Relaxed structures: amorphous La57Zr43 oxide

A learned potential made each cell by melting and quenching, and DFT then relaxed it at 0 K.

A cell of the glass, with its volume free (La20O62Zr16), relaxed in r2SCAN+rVV10:
98
Lattice="11.3612 0 0 0 11.3612 0 0 0 11.3612" pbc="T T T"
O 3.581 10.955 0.026
O 9.522 2.05 0.188
La 8.788 7.227 0.29
Zr 4.528 1.435 0.481
La 8.532 11.31 0.484
La 0.499 1.673 0.759
O 5.093 3.424 0.797
O 9.248 4.779 0.779
O 11.051 10.874 0.77
La 4.805 6.462 0.943
La 7.401 3.352 1.268
O 2.727 5.225 1.26
O 1.571 8.876 1.573
O 7.173 1.231 2.04
O 8.816 9.426 1.986
O 10.67 3.081 2.307
O 10.474 6.786 2.262
O 4.157 1.174 2.432
O 7.123 7.335 2.393
La 3.469 9.974 2.5
O 5.835 10.101 2.493
La 1.522 6.766 2.568
Zr 9.952 4.903 2.722
La 11 9.647 2.916
La 3.598 3.645 2.952
O 3.592 7.772 3.243
O 1.514 1.955 3.294
O 8.051 4.561 3.251
O 5.073 5.533 3.256
Zr 7.389 9.202 3.358
Zr 5.922 0.957 3.585
O 10.282 0.288 3.804
Zr 6.906 6.063 3.929
Zr 10.909 2.216 4.117
O 5.773 2.821 4.164
O 1.809 10.601 4.188
O 2.446 5.46 4.306
O 10.674 4.302 4.601
O 7.197 11.022 4.557
O 0.419 7.884 4.697
O 9.26 9.187 4.799
O 4.396 0.204 4.933
Zr 2.461 1.08 4.967
Zr 3.977 6.646 4.977
O 6.508 8.089 5.018
O 3.264 2.94 5.314
O 9.233 1.986 5.411
O 8.47 6.238 5.396
Zr 9.056 11.3 5.554
O 5.807 5.741 5.678
O 0.671 2.168 5.837
Zr 10.144 7.502 5.793
O 3.632 8.289 6.126
La 1.46 4.458 6.304
La 1.592 9.495 6.373
La 5.61 10.105 6.365
La 5.16 3.561 6.491
La 8.977 3.969 6.561
O 3.46 5.571 6.806
O 2.144 0.37 6.869
O 10.807 5.775 6.899
Zr 7.032 7.043 6.971
O 7.849 10.532 7.02
O 10.585 11.213 6.955
O 7.128 2.458 7.169
O 11.176 8.397 7.385
O 8.801 7.654 7.614
Zr 0.227 1.487 7.84
O 6.876 5.276 7.975
O 5.835 8.248 8.049
O 1.847 2.815 8.232
O 5.375 0.047 8.325
O 10.214 2.928 8.325
La 3.566 7.334 8.535
O 2.67 9.541 8.696
La 9.323 9.812 8.655
Zr 10.942 6.763 8.755
La 3.157 0.803 8.923
Zr 6.868 1.467 8.9
O 5.04 2.889 9.005
O 1.462 6.211 9.06
O 0.764 0.422 9.482
O 8.466 0.435 9.464
Zr 6.128 4.603 9.707
O 9.572 5.636 9.654
O 4.373 5.579 9.957
O 7.592 3.191 10.065
La 2.441 4.238 10.22
O 10.69 8.248 10.184
La 5.56 9.735 10.221
Zr 9.77 3.673 10.315
O 7.789 9.163 10.614
La 1.319 9.614 10.724
O 0.305 3.632 10.835
O 6.14 0.726 10.857
O 4.117 8.17 10.979
O 2.77 2.108 11.112
O 6.799 5.721 11.268

A cell of the glass, with its volume free (La22O65Zr16), relaxed in r2SCAN+rVV10:
103
Lattice="11.6547 0 0 0 11.6547 0 0 0 11.6547" pbc="T T T"
Zr 4.775 7.396 0
O 0.318 10.519 0.22
O 3.886 0.823 0.336
O 7.538 2.09 0.362
La 11.123 5.222 0.573
O 6.784 7.039 0.84
O 1.272 1.366 0.933
O 3.765 3.409 1.031
O 4.398 9.272 1.057
O 6.382 11.422 1.331
O 9.032 5.523 1.448
La 2.386 10.792 1.407
La 8.847 8.045 1.48
Zr 8.343 0.483 1.558
O 0.7 6.848 1.645
O 10.346 1.097 1.781
O 4.444 6.469 1.827
La 5.459 2.072 1.872
O 6.497 4.245 1.899
La 2.612 5.109 2.133
O 11.522 3.975 2.317
O 8.495 10.37 2.652
Zr 6.268 6.055 2.798
La 5.857 9.617 2.866
O 1.46 9.283 3.075
O 7.815 1.698 3.207
La 0.49 1.864 3.153
La 9.159 3.851 3.228
O 7.311 7.758 3.408
O 2.659 0.566 3.463
O 10.206 8.45 3.464
Zr 0.455 7.569 3.58
O 2.391 3.46 3.911
O 1.889 6.226 4.174
O 7.57 5.164 4.303
O 4.898 5.93 4.325
Zr 9.687 10.307 4.325
O 5.337 2.387 4.361
O 10.775 5.967 4.527
O 5.998 11.258 4.451
O 4.176 9.343 4.61
O 11.328 11.43 4.586
O 10.63 2.834 4.742
Zr 3.372 1.95 4.886
Zr 7.052 1.197 5.09
La 1.796 10.525 5.113
La 8.888 7.003 5.315
O 8.786 0.208 5.513
La 0.719 4.469 5.544
La 3.458 7.276 5.611
O 0.82 8.379 5.618
La 5.722 4.487 5.824
O 1.448 1.991 5.891
O 9.19 9.283 5.927
O 3.513 0.256 6.082
Zr 4.953 10.451 6.158
La 10.736 1.284 6.518
O 7.36 2.798 6.542
O 3.987 2.786 6.78
O 6.31 0.251 6.867
O 6.223 9.115 6.988
O 7.58 5.633 7.143
O 1.876 6.212 7.13
O 3.26 9.374 7.205
O 4.623 6.009 7.326
O 10.301 3.593 7.408
O 10.308 6.927 7.37
Zr 0.511 7.577 7.46
O 1.146 0.038 7.612
La 8.112 10.465 7.728
Zr 2.33 1.801 7.884
O 1.514 3.665 7.923
Zr 8.438 4.014 7.859
O 9.364 0.785 8.434
La 5.552 1.846 8.406
La 6.244 7.313 8.492
Zr 2.329 10.404 8.671
O 3.727 0.294 8.798
O 0.716 9.043 8.809
O 8.387 8.356 8.961
La 3.14 5.278 9.146
O 7.411 3.09 9.375
La 11.552 3.758 9.441
Zr 9.791 7.029 9.4
O 3.65 2.916 9.545
O 0.204 6.423 9.489
O 6.854 0.216 9.602
O 9.087 5.185 9.682
O 1.154 1.635 9.863
Zr 8.457 1.377 10.169
O 5.509 8.645 10.206
O 5.446 5.807 10.311
O 2.71 9.968 10.587
O 10.201 2.407 10.781
O 2.941 6.898 10.921
La 5.137 10.798 10.89
La 1.002 8.249 11.098
O 1.515 4.168 11.228
Zr 2.661 2.382 11.3
O 10.234 7.598 11.304
La 7.25 4.683 11.436
O 9.222 11.562 11.397
Zr 11.272 0.713 11.594
